Relaxed structures from a DFT study of an adatom of H on free-standing monolayer InSe

They can include metastable forms and reference structures, such as a clean host or a free molecule. Learned potentials proposed many of the starting structures, and made any amorphous part.

A slab (HIn72Se72, net moment 1 μB), relaxed in HSE06:
145
Lattice="24.2335 0 0 -12.1167 20.9868 0 0 0 21" pbc="T T F"
Se 4.038 2.331 6.593
Se 8.076 2.333 6.587
Se 12.117 2.331 6.581
Se 16.158 2.333 6.588
Se 20.195 2.331 6.594
Se 0 2.366 6.604
Se -2.022 5.829 6.603
Se 2.022 5.83 6.603
Se 6.059 5.827 6.587
Se 10.098 5.83 6.578
Se 14.136 5.83 6.578
Se 18.175 5.827 6.588
Se -4.038 9.329 6.583
Se 0 9.325 6.591
Se 4.038 9.33 6.583
Se 8.077 9.328 6.581
Se 12.117 9.327 6.578
Se 16.157 9.328 6.581
Se -6.056 12.825 6.583
Se -2.019 12.825 6.589
Se 2.019 12.826 6.589
Se 6.056 12.825 6.583
Se 10.099 12.826 6.587
Se 14.134 12.826 6.587
Se -8.079 16.321 6.603
Se -4.04 16.324 6.591
Se 0 16.323 6.589
Se 4.041 16.324 6.592
Se 8.079 16.321 6.603
Se 12.116 16.324 6.593
Se -10.068 19.804 6.605
Se -6.057 19.823 6.602
Se -2.018 19.819 6.583
Se 2.018 19.819 6.584
Se 6.057 19.823 6.604
Se 10.068 19.804 6.605
In 0 0 7.845
In 8.087 0.002 7.843
In 12.117 0 7.837
In 16.147 0.002 7.844
In 6.059 3.498 7.844
In 10.099 3.5 7.835
In 14.134 3.5 7.835
In 18.175 3.498 7.844
In 4.046 7.002 7.843
In 8.081 6.996 7.835
In 12.117 6.996 7.832
In 16.153 6.996 7.835
In 20.188 7.002 7.844
In -6.058 10.494 7.837
In -2.02 10.493 7.843
In 2.02 10.493 7.842
In 6.058 10.494 7.837
In 10.098 10.491 7.835
In 14.135 10.491 7.835
In -4.039 13.99 7.843
In 0 13.991 7.843
In 4.039 13.991 7.843
In 8.075 13.982 7.843
In 12.117 13.991 7.844
In 16.158 13.982 7.843
In -2.019 17.489 7.843
In 2.019 17.49 7.843
In 4.048 0.006 7.857
In 20.186 0.006 7.858
In 2.03 3.502 7.857
In 22.204 3.502 7.857
In 0 6.998 7.853
In -6.056 17.488 7.853
In 6.056 17.488 7.854
In 10.099 17.478 7.858
In 14.135 17.478 7.857
In 8.087 0 10.64
In 12.117 -0.001 10.636
In 16.147 0 10.64
In 6.07 3.504 10.644
In 10.101 3.5 10.634
In 14.132 3.5 10.634
In 18.164 3.504 10.645
In -4.043 7.003 10.64
In 4.043 7.003 10.64
In 8.082 6.998 10.634
In 12.117 6.996 10.631
In 16.152 6.998 10.634
In -6.058 10.494 10.636
In -2.019 10.493 10.642
In 2.02 10.493 10.642
In 6.058 10.494 10.636
In 10.098 10.489 10.634
In 14.136 10.489 10.634
In -8.073 13.984 10.64
In -4.039 13.991 10.642
In 0 13.991 10.642
In 4.039 13.991 10.642
In 8.073 13.983 10.64
In 12.117 13.978 10.644
In -2.019 17.489 10.642
In 2.02 17.489 10.643
In 4.041 0.033 10.654
In 20.193 0.033 10.655
In 2.05 3.483 10.654
In 22.184 3.483 10.654
In 0 6.992 10.651
In -6.062 17.491 10.651
In 6.062 17.491 10.651
In 10.126 17.471 10.655
In 14.108 17.47 10.654
Se 4.06 2.343 11.929
Se 8.086 2.334 11.892
Se 12.117 2.333 11.889
Se 16.147 2.334 11.893
Se 20.174 2.344 11.93
Se -2.033 5.835 11.889
Se 2.033 5.835 11.889
Se 6.065 5.836 11.892
Se 10.1 5.831 11.888
Se 14.133 5.831 11.888
Se 18.169 5.836 11.892
Se -4.042 9.332 11.895
Se 0 9.328 11.897
Se 4.042 9.332 11.895
Se 8.079 9.327 11.888
Se 12.117 9.324 11.888
Se 16.155 9.327 11.889
Se -6.056 12.82 11.895
Se -2.019 12.825 11.895
Se 2.019 12.825 11.895
Se 6.056 12.82 11.895
Se 10.095 12.816 11.892
Se 14.139 12.817 11.892
Se -8.079 16.309 11.889
Se -4.038 16.322 11.897
Se 0 16.323 11.895
Se 4.038 16.322 11.897
Se 8.08 16.308 11.889
Se 12.117 16.299 11.93
Se -6.047 19.829 11.889
Se -2.014 19.821 11.896
Se 2.014 19.821 11.896
Se 6.047 19.829 11.889
Se 0 2.544 12.023
Se -9.916 19.716 12.019
Se 9.913 19.714 12.026
In -0.002 0.001 12.699
H -12.111 20.983 14.422

A slab (HIn72Se72, net moment 1 μB), relaxed in HSE06:
145
Lattice="24.2335 0 0 -12.1167 20.9868 0 0 0 21" pbc="T T F"
Se 0.009 2.369 7.328
Se 20.186 2.368 7.33
Se 8.05 16.297 7.329
Se 12.146 16.296 7.329
Se -10.06 19.809 7.328
Se 6.022 19.81 7.328
Se 4.045 2.334 7.374
Se 8.081 2.332 7.369
Se 12.114 2.332 7.369
Se 16.15 2.334 7.374
Se -2.019 5.842 7.371
Se 2.024 5.841 7.367
Se 6.061 5.831 7.369
Se 10.098 5.829 7.37
Se 14.134 5.831 7.369
Se 18.171 5.841 7.366
Se -4.038 9.332 7.37
Se 0 9.332 7.371
Se 4.037 9.328 7.37
Se 8.077 9.324 7.369
Se 12.118 9.324 7.369
Se 16.158 9.328 7.369
Se -6.054 12.823 7.37
Se -2.019 12.825 7.371
Se 2.015 12.823 7.37
Se 6.051 12.815 7.366
Se 10.098 12.818 7.374
Se 14.145 12.815 7.367
Se -8.066 16.316 7.371
Se -4.035 16.32 7.371
Se -0.004 16.32 7.37
Se 4.028 16.316 7.37
Se -6.045 19.818 7.367
Se -2.019 19.818 7.37
Se 2.007 19.818 7.367
Se 10.099 19.82 7.418
In 0.057 0.033 8.529
In 20.139 0.031 8.529
In 10.098 17.423 8.529
In 4.061 0 8.614
In 8.087 0.003 8.624
In 12.109 0.003 8.624
In 16.135 0 8.614
In -2.019 3.507 8.597
In 2.031 3.516 8.614
In 6.07 3.504 8.625
In 10.098 3.5 8.625
In 14.125 3.504 8.624
In 18.164 3.516 8.614
In -4.044 7.005 8.623
In 0.006 7.005 8.623
In 4.047 7.001 8.624
In 8.081 6.994 8.625
In 12.114 6.994 8.625
In 16.149 7.001 8.624
In -6.057 10.493 8.627
In -2.019 10.496 8.627
In 2.019 10.493 8.627
In 6.058 10.484 8.624
In 10.098 10.48 8.624
In 14.138 10.483 8.624
In -8.071 13.981 8.623
In -4.036 13.989 8.626
In -0.002 13.989 8.626
In 4.033 13.981 8.623
In 8.068 13.972 8.614
In 12.127 13.971 8.614
In -10.088 17.484 8.597
In -6.046 17.488 8.623
In -2.019 17.488 8.627
In 2.008 17.488 8.623
In 6.05 17.484 8.596
In 0.261 0.15 11.319
In 19.932 0.152 11.318
In 10.098 17.187 11.318
In 4.092 0.004 11.422
In 8.092 0.004 11.426
In 12.103 0.004 11.426
In 16.103 0.005 11.422
In -2.02 3.509 11.401
In 2.05 3.54 11.422
In 6.074 3.506 11.426
In 10.097 3.501 11.427
In 14.121 3.506 11.426
In 18.145 3.54 11.422
In -4.042 7.006 11.424
In 0.003 7.006 11.424
In 4.05 7.004 11.426
In 8.081 6.993 11.428
In 12.114 6.993 11.427
In 16.145 7.005 11.426
In -6.057 10.494 11.429
In -2.019 10.497 11.428
In 2.018 10.493 11.429
In 6.056 10.479 11.426
In 10.097 10.474 11.426
In 14.139 10.479 11.426
In 8.056 13.943 11.422
In 12.139 13.943 11.422
In -8.07 13.982 11.425
In -4.036 13.989 11.428
In -0.003 13.989 11.428
In 4.031 13.982 11.424
In -10.088 17.482 11.401
In -6.047 17.486 11.425
In -2.02 17.487 11.429
In 2.008 17.486 11.424
In 6.049 17.483 11.4
Se 10.097 19.82 12.204
Se 4.045 2.334 12.673
Se 8.081 2.332 12.685
Se 12.113 2.332 12.684
Se 16.149 2.335 12.673
Se 0.011 2.361 12.685
Se 20.183 2.362 12.686
Se -2.019 5.823 12.668
Se 2.025 5.847 12.687
Se 6.061 5.832 12.685
Se 10.097 5.829 12.684
Se 14.134 5.832 12.685
Se 18.17 5.847 12.687
Se -4.037 9.329 12.685
Se -0.002 9.329 12.685
Se 4.037 9.328 12.687
Se 8.077 9.324 12.685
Se 12.118 9.324 12.684
Se 16.158 9.328 12.686
Se -6.056 12.825 12.685
Se -2.019 12.825 12.685
Se 2.017 12.825 12.685
Se 6.046 12.811 12.687
Se 10.097 12.818 12.673
Se 14.149 12.811 12.687
Se -8.084 16.326 12.668
Se -4.038 16.32 12.685
Se -0.001 16.32 12.684
Se 4.044 16.326 12.667
Se 8.058 16.298 12.685
Se 12.136 16.297 12.686
Se -10.065 19.815 12.686
Se -6.04 19.816 12.688
Se -2.019 19.818 12.687
Se 2.001 19.816 12.687
Se 6.027 19.815 12.685
H 10.096 19.819 13.672

A slab (HIn72Se72, net moment 1 μB), relaxed in HSE06:
145
Lattice="24.2335 0 0 -12.1167 20.9868 0 0 0 21" pbc="T T F"
Se 20.195 2.414 7.149
Se 5.988 19.777 7.148
Se 12.102 2.334 7.241
Se 16.147 2.336 7.226
Se 14.126 5.84 7.241
Se 18.165 5.857 7.236
Se 1.991 19.815 7.237
Se -0.007 2.302 7.333
Se 4.027 2.332 7.283
Se 8.064 2.332 7.265
Se -2.015 5.837 7.267
Se 2.014 5.818 7.285
Se 6.05 5.83 7.275
Se 10.086 5.835 7.258
Se -4.04 9.337 7.259
Se 0.002 9.327 7.272
Se 4.037 9.326 7.281
Se 8.072 9.332 7.275
Se 12.108 9.337 7.265
Se 16.148 9.344 7.253
Se -6.065 12.833 7.271
Se -2.022 12.826 7.267
Se 2.02 12.822 7.272
Se 6.064 12.832 7.285
Se 10.09 12.832 7.282
Se 14.128 12.84 7.274
Se -8.091 16.329 7.286
Se -4.05 16.324 7.271
Se -0.009 16.318 7.259
Se 4.034 16.313 7.266
Se 8.099 16.339 7.332
Se 12.089 16.35 7.347
Se -10.136 19.829 7.345
Se -6.077 19.819 7.275
Se -2.038 19.818 7.254
Se 10.055 19.842 7.306
In 20.058 0.078 8.407
In 4.035 0.007 8.542
In 8.068 -0.001 8.516
In 12.102 0.002 8.498
In 6.052 3.498 8.529
In 10.091 3.5 8.507
In 14.129 3.501 8.484
In 18.176 3.509 8.466
In 22.183 3.502 8.515
In -0.003 6.998 8.53
In 4.033 6.993 8.533
In 8.072 6.997 8.523
In 12.111 6.997 8.507
In 16.145 7.006 8.497
In 20.187 7.001 8.506
In -2.021 10.494 8.52
In 2.016 10.494 8.53
In 6.055 10.496 8.533
In 10.092 10.496 8.529
In 14.131 10.5 8.516
In 18.171 10.495 8.514
In -4.041 13.991 8.522
In -0.002 13.991 8.52
In 4.035 13.991 8.53
In 12.108 13.988 8.541
In 16.152 13.993 8.532
In -6.063 17.49 8.533
In -2.024 17.49 8.514
In 2.011 17.491 8.506
In 6.039 17.51 8.514
In 4.031 20.979 8.467
In 2.017 3.495 8.552
In 8.078 13.99 8.553
In -10.094 17.487 8.567
In 10.079 17.548 8.598
In 12.053 20.968 8.597
In 20.184 0.019 11.221
In 4.09 0.008 11.338
In 8.095 0 11.315
In 12.119 0.003 11.296
In 2.022 3.496 11.349
In 6.061 3.502 11.329
In 10.099 3.499 11.306
In 14.132 3.499 11.282
In 18.176 3.497 11.268
In 22.18 3.483 11.316
In -0.005 6.993 11.328
In 4.035 6.994 11.332
In 8.076 6.995 11.322
In 12.115 6.991 11.306
In 16.151 6.994 11.296
In 20.187 6.991 11.305
In -2.019 10.49 11.319
In 2.017 10.494 11.329
In 6.056 10.494 11.333
In 10.094 10.486 11.329
In 14.143 10.477 11.315
In 18.178 10.484 11.314
In 12.134 13.938 11.335
In -8.066 13.978 11.333
In -4.031 13.986 11.321
In 0.003 13.992 11.319
In 4.04 13.997 11.328
In -6.042 17.484 11.333
In -2.01 17.49 11.314
In 2.021 17.496 11.305
In 6.057 17.524 11.315
In 4.047 20.984 11.268
In 8.08 13.985 11.35
In -10.06 17.467 11.361
In 10.136 17.455 11.405
In -12.075 20.967 11.405
Se 16.155 2.331 12.516
Se 14.135 5.823 12.55
Se 18.164 5.827 12.544
Se 2.021 19.831 12.543
Se -0.018 2.338 12.592
Se 4.049 2.335 12.598
Se 8.085 2.332 12.569
Se 12.121 2.334 12.55
Se 20.159 2.334 12.557
Se -2.03 5.822 12.563
Se 2.014 5.832 12.591
Se 6.059 5.832 12.582
Se 10.098 5.827 12.566
Se -4.038 9.319 12.567
Se -0.003 9.326 12.58
Se 4.035 9.327 12.584
Se 8.075 9.323 12.582
Se 12.119 9.318 12.569
Se 16.159 9.316 12.566
Se -6.045 12.812 12.577
Se -2.013 12.821 12.574
Se 2.02 12.828 12.579
Se 6.053 12.825 12.592
Se 10.099 12.812 12.599
Se 14.157 12.795 12.59
Se -8.043 16.302 12.605
Se -4.021 16.317 12.576
Se 0.008 16.325 12.567
Se 4.042 16.336 12.563
Se 8.062 16.33 12.593
Se 12.167 16.256 12.605
Se -10.019 19.811 12.609
Se -6.023 19.815 12.59
Se -2.006 19.822 12.566
Se 6.053 19.851 12.551
Se 10.4 19.643 12.964
H 11.441 19.033 13.852

A slab (HIn72Se72, charge -1), relaxed in HSE06:
145
Lattice="24.2335 0 0 -12.1167 20.9868 0 0 0 21" pbc="T T F"
Se 20.2 2.436 6.972
Se 5.971 19.764 6.972
Se 12.097 2.336 7.123
Se 16.148 2.336 7.1
Se 10.081 5.839 7.149
Se 14.122 5.845 7.123
Se 18.16 5.87 7.117
Se -4.04 9.343 7.148
Se 16.143 9.353 7.141
Se -0.014 16.316 7.148
Se -2.048 19.819 7.14
Se 1.977 19.814 7.117
Se 4.017 2.335 7.186
Se 8.056 2.335 7.16
Se -2.011 5.84 7.159
Se 2.011 5.81 7.193
Se 6.046 5.832 7.175
Se 0.003 9.328 7.169
Se 4.038 9.328 7.185
Se 8.07 9.338 7.175
Se 12.103 9.345 7.161
Se -6.07 12.838 7.167
Se -2.024 12.828 7.161
Se 2.021 12.822 7.169
Se 6.071 12.843 7.193
Se 10.084 12.843 7.186
Se 14.122 12.851 7.172
Se -8.099 16.336 7.192
Se -4.056 16.327 7.167
Se 4.035 16.311 7.159
Se -6.087 19.82 7.172
Se -0.016 2.273 7.281
Se 8.121 16.366 7.281
Se 12.073 16.372 7.294
Se -10.162 19.835 7.294
Se 10.004 19.875 7.264
In 18.209 3.496 8.323
In 4.058 20.959 8.323
In 4.023 0.009 8.449
In 12.102 0.002 8.381
In 19.933 0.151 8.45
In 6.041 3.496 8.427
In 10.092 3.5 8.394
In 14.141 3.495 8.359
In 22.141 3.486 8.403
In -0.011 6.994 8.429
In 4.025 6.991 8.435
In 8.07 7 8.418
In 12.113 6.999 8.394
In 16.146 7.008 8.382
In 20.187 6.997 8.39
In -2.023 10.493 8.413
In 2.013 10.497 8.429
In 6.055 10.508 8.435
In 10.09 10.509 8.427
In 14.13 10.509 8.407
In 18.169 10.496 8.403
In -4.043 13.994 8.416
In -0.002 13.994 8.413
In 4.035 14.002 8.429
In 12.101 14.001 8.45
In 16.146 14.001 8.433
In -6.071 17.493 8.433
In -2.025 17.493 8.403
In 2.014 17.495 8.39
In 6.032 17.558 8.403
In -4.056 20.984 8.407
In 1.999 3.483 8.469
In 8.081 14.016 8.469
In -10.099 17.49 8.502
In 10.078 17.619 8.574
In 11.995 20.938 8.574
In 18.227 3.447 11.128
In 4.108 20.967 11.128
In 4.087 0.006 11.239
In 12.132 0 11.178
In 6.053 3.499 11.226
In 10.105 3.498 11.192
In 14.15 3.49 11.155
In 22.147 3.464 11.21
In -0.012 6.986 11.225
In 4.027 6.991 11.234
In 8.075 6.997 11.216
In 12.121 6.989 11.192
In 16.163 6.982 11.178
In 20.184 6.981 11.19
In -2.02 10.487 11.212
In 2.014 10.497 11.227
In 6.056 10.506 11.234
In 10.094 10.497 11.227
In 14.148 10.478 11.205
In 18.178 10.481 11.203
In 12.136 13.947 11.239
In -8.068 13.981 11.233
In -4.031 13.987 11.214
In 0.005 13.995 11.212
In 4.042 14.007 11.225
In -6.045 17.486 11.233
In -2.007 17.493 11.202
In 2.027 17.505 11.19
In 6.054 17.564 11.21
In -4.019 20.984 11.205
In 2.005 3.476 11.264
In 8.089 14.015 11.264
In -10.065 17.471 11.294
In 8.392 20.805 11.254
In 10.115 17.594 11.402
In 12.036 20.919 11.402
Se 12.129 2.336 12.428
Se 16.17 2.324 12.371
Se 20.165 2.307 12.445
Se 14.138 5.817 12.428
Se 18.165 5.807 12.41
Se 2.035 19.841 12.41
Se 6.065 19.859 12.445
Se -0.039 2.346 12.505
Se 4.053 2.336 12.506
Se 8.09 2.333 12.456
Se -2.035 5.823 12.452
Se 2.01 5.83 12.492
Se 6.06 5.833 12.477
Se 10.101 5.828 12.452
Se -4.039 9.317 12.454
Se -0.004 9.327 12.474
Se 4.035 9.33 12.48
Se 8.076 9.324 12.478
Se 12.121 9.317 12.456
Se 16.162 9.308 12.452
Se -6.042 12.808 12.467
Se -2.012 12.821 12.464
Se 2.018 12.83 12.474
Se 6.054 12.833 12.492
Se 10.101 12.811 12.506
Se 14.163 12.787 12.487
Se 12.17 16.236 12.513
Se -8.029 16.295 12.515
Se -4.015 16.318 12.467
Se 0.009 16.329 12.454
Se 4.037 16.34 12.452
Se 8.046 16.35 12.505
Se -9.995 19.819 12.513
Se -6.012 19.818 12.487
Se -1.999 19.825 12.452
Se 10.621 19.519 13.22
H 11.719 18.885 14.028

A slab (HIn72Se72, charge +1), relaxed in rev-vdW-DF2:
145
Lattice="24.2958 0 0 -12.1479 21.0408 0 0 0 21" pbc="T T F"
Se 0.01 2.375 7.31
Se 20.237 2.375 7.308
Se 18.217 5.856 7.35
Se 6.066 12.848 7.348
Se 14.18 12.848 7.35
Se 8.071 16.338 7.307
Se 12.175 16.338 7.308
Se -10.087 19.862 7.31
Se 2.012 19.87 7.348
Se 6.036 19.862 7.306
Se 4.054 2.341 7.36
Se 8.101 2.338 7.354
Se 12.144 2.338 7.353
Se 16.191 2.341 7.357
Se 6.075 5.846 7.354
Se 10.123 5.844 7.355
Se 14.17 5.847 7.353
Se -2.025 5.855 7.355
Se 2.029 5.855 7.351
Se 8.097 9.348 7.353
Se 12.148 9.348 7.353
Se -4.05 9.355 7.355
Se -0.001 9.355 7.355
Se 4.047 9.352 7.354
Se 16.199 9.352 7.354
Se -6.071 12.856 7.355
Se -2.026 12.858 7.356
Se 2.02 12.856 7.353
Se 10.123 12.851 7.357
Se -8.09 16.36 7.355
Se -4.047 16.362 7.355
Se -0.005 16.362 7.353
Se 4.039 16.359 7.352
Se -6.063 19.87 7.351
Se -2.026 19.869 7.354
Se 10.123 19.872 7.401
In 0.059 0.035 8.543
In 20.185 0.034 8.541
In 10.123 17.464 8.541
In 4.072 0.001 8.636
In 8.107 0.004 8.646
In 12.139 0.004 8.644
In 16.174 0.001 8.632
In -2.025 3.515 8.615
In 2.037 3.526 8.636
In 6.086 3.514 8.647
In 10.123 3.51 8.647
In 14.16 3.514 8.645
In 18.209 3.526 8.633
In -4.056 7.023 8.644
In 0.005 7.023 8.644
In 4.057 7.019 8.646
In 8.101 7.012 8.647
In 12.145 7.012 8.647
In 16.189 7.019 8.645
In -6.074 10.52 8.648
In -2.025 10.523 8.648
In 2.024 10.52 8.647
In 6.073 10.51 8.644
In 10.123 10.506 8.645
In 14.173 10.51 8.645
In -8.093 14.017 8.644
In -4.047 14.025 8.648
In -0.003 14.025 8.647
In 4.043 14.017 8.641
In 8.087 14.006 8.632
In 12.158 14.006 8.633
In -10.117 17.529 8.615
In -6.063 17.534 8.644
In -2.025 17.533 8.648
In 2.012 17.534 8.641
In 6.066 17.53 8.612
In 0.278 0.16 11.335
In 19.968 0.16 11.332
In 10.123 17.214 11.333
In 4.103 0.004 11.449
In 16.143 0.004 11.445
In -2.025 3.517 11.423
In 2.056 3.551 11.448
In 18.191 3.551 11.446
In -4.053 7.024 11.45
In -8.091 14.018 11.45
In 4.041 14.018 11.447
In 8.075 13.978 11.445
In 12.171 13.978 11.446
In -10.115 17.528 11.423
In 2.013 17.531 11.447
In 6.065 17.529 11.42
In 8.112 0.005 11.453
In 12.133 0.005 11.452
In 6.09 3.516 11.454
In 10.123 3.51 11.455
In 14.156 3.516 11.451
In 0.003 7.024 11.45
In 4.06 7.023 11.453
In 8.101 7.011 11.455
In 12.144 7.012 11.455
In 16.185 7.023 11.452
In -6.073 10.521 11.456
In -2.025 10.524 11.455
In 2.023 10.521 11.455
In 6.071 10.506 11.452
In 10.123 10.501 11.451
In 14.175 10.506 11.452
In -4.047 14.025 11.455
In -0.004 14.025 11.454
In -6.063 17.532 11.451
In -2.025 17.533 11.455
Se 10.123 19.872 12.206
Se 4.054 2.34 12.736
Se 8.101 2.338 12.749
Se 12.145 2.338 12.747
Se 16.192 2.34 12.732
Se 0.009 2.366 12.746
Se 20.236 2.366 12.744
Se -2.025 5.835 12.728
Se 6.075 5.847 12.749
Se 10.123 5.845 12.748
Se 14.171 5.846 12.748
Se 18.216 5.861 12.749
Se 8.097 9.349 12.747
Se 12.149 9.349 12.748
Se -4.048 9.352 12.747
Se -0.002 9.352 12.747
Se 4.047 9.353 12.749
Se 16.199 9.352 12.749
Se 6.061 12.845 12.748
Se 14.184 12.845 12.749
Se -6.073 12.859 12.748
Se -2.025 12.858 12.748
Se 2.023 12.86 12.746
Se 10.123 12.853 12.732
Se 8.078 16.342 12.742
Se 12.167 16.342 12.744
Se -8.107 16.369 12.728
Se -4.05 16.363 12.748
Se 0 16.363 12.746
Se 4.057 16.37 12.725
Se -10.094 19.866 12.745
Se -2.024 19.869 12.749
Se 2.007 19.867 12.747
Se 6.044 19.866 12.742
Se 2.029 5.862 12.751
Se -6.057 19.867 12.751
H 10.122 19.871 13.694

A slab (HIn72Se72, net moment 1 μB), relaxed in rev-vdW-DF2:
145
Lattice="24.2958 0 0 -12.1479 21.0408 0 0 0 21" pbc="T T F"
Se 20.252 2.425 7.111
Se 6.001 19.824 7.111
Se 4.041 2.34 7.235
Se 8.087 2.339 7.217
Se 12.136 2.34 7.194
Se 16.191 2.341 7.181
Se 2.022 5.835 7.236
Se 6.068 5.845 7.225
Se 10.114 5.85 7.209
Se -2.017 5.854 7.217
Se 14.165 5.854 7.193
Se 18.214 5.869 7.191
Se -4.049 9.36 7.209
Se 0.004 9.352 7.221
Se 4.05 9.351 7.23
Se 8.095 9.356 7.225
Se 12.142 9.361 7.217
Se 16.191 9.367 7.205
Se -6.079 12.865 7.221
Se -2.026 12.859 7.215
Se 2.026 12.855 7.22
Se 6.081 12.865 7.235
Se 10.117 12.865 7.234
Se 14.167 12.872 7.227
Se -8.108 16.37 7.238
Se -4.058 16.366 7.221
Se -0.007 16.36 7.209
Se 4.045 16.354 7.217
Se -6.088 19.87 7.227
Se -2.041 19.869 7.205
Se 1.999 19.867 7.191
Se 10.101 19.885 7.241
Se -0.003 2.315 7.28
Se 8.117 16.379 7.279
Se 12.129 16.386 7.293
Se -10.151 19.878 7.294
In 20.133 0.066 8.383
In 4.053 0.009 8.53
In 8.093 0 8.505
In 12.135 0.002 8.487
In 2.027 3.507 8.54
In 6.071 3.509 8.517
In 10.12 3.509 8.494
In 14.167 3.51 8.473
In 18.222 3.519 8.459
In 22.247 3.517 8.506
In -4.054 7.019 8.493
In -0.001 7.018 8.517
In 4.047 7.013 8.519
In 8.096 7.015 8.509
In 12.144 7.015 8.494
In 16.189 7.024 8.487
In -6.076 10.522 8.5
In -2.025 10.521 8.505
In 2.023 10.522 8.515
In 6.073 10.523 8.519
In 10.12 10.521 8.516
In 14.17 10.526 8.504
In -8.1 14.028 8.52
In -4.049 14.027 8.507
In -0.001 14.027 8.505
In 4.045 14.026 8.516
In 8.099 14.025 8.539
In 12.142 14.02 8.53
In -6.075 17.535 8.52
In -2.027 17.535 8.5
In 2.017 17.535 8.493
In 6.053 17.55 8.505
In 4.039 21.035 8.459
In -10.116 17.53 8.554
In 10.11 17.587 8.57
In 12.096 21.026 8.571
In 20.246 0.001 11.231
In 4.102 0.01 11.333
In 8.116 0 11.311
In 12.149 0.002 11.293
In 16.198 -0.002 11.268
In 2.033 3.508 11.345
In 6.079 3.511 11.324
In 10.126 3.509 11.301
In 14.169 3.509 11.279
In 18.224 3.508 11.268
In 22.244 3.497 11.314
In -0.002 7.011 11.322
In 4.049 7.013 11.326
In 8.099 7.013 11.316
In 12.148 7.01 11.301
In 16.196 7.012 11.293
In 20.243 7.011 11.3
In -6.07 10.513 11.307
In -2.022 10.517 11.311
In 2.024 10.521 11.321
In 6.074 10.521 11.326
In 10.122 10.514 11.324
In 14.181 10.505 11.311
In -8.088 14.016 11.328
In -4.041 14.023 11.314
In 0.004 14.027 11.311
In 4.051 14.03 11.322
In 8.102 14.02 11.345
In 12.166 13.977 11.333
In -6.059 17.531 11.328
In -2.016 17.535 11.307
In 2.026 17.539 11.3
In 6.069 17.563 11.313
In -10.089 17.514 11.355
In 10.158 17.496 11.387
In -12.098 21.03 11.387
Se -0.013 2.346 12.624
Se 4.063 2.342 12.631
Se 8.108 2.338 12.6
Se 12.153 2.34 12.582
Se 16.197 2.338 12.552
Se 20.219 2.333 12.585
Se -2.032 5.839 12.597
Se 2.024 5.849 12.622
Se 6.078 5.848 12.613
Se 10.127 5.843 12.596
Se 14.173 5.839 12.582
Se 18.216 5.841 12.578
Se -4.047 9.345 12.596
Se 8.098 9.347 12.612
Se 12.152 9.343 12.6
Se 16.204 9.341 12.598
Se -0.001 9.351 12.609
Se 4.048 9.352 12.613
Se -6.061 12.846 12.605
Se 10.126 12.845 12.63
Se 14.194 12.83 12.622
Se -2.018 12.855 12.602
Se 2.024 12.86 12.608
Se 6.07 12.857 12.622
Se -8.067 16.347 12.635
Se 12.19 16.306 12.635
Se -4.032 16.36 12.606
Se 0.007 16.366 12.596
Se 4.051 16.375 12.597
Se 8.085 16.373 12.623
Se -10.051 19.865 12.635
Se -6.039 19.867 12.622
Se -2.012 19.872 12.598
Se 2.025 19.879 12.578
Se 6.064 19.898 12.585
Se 10.387 19.72 12.948
H 11.423 19.121 13.889
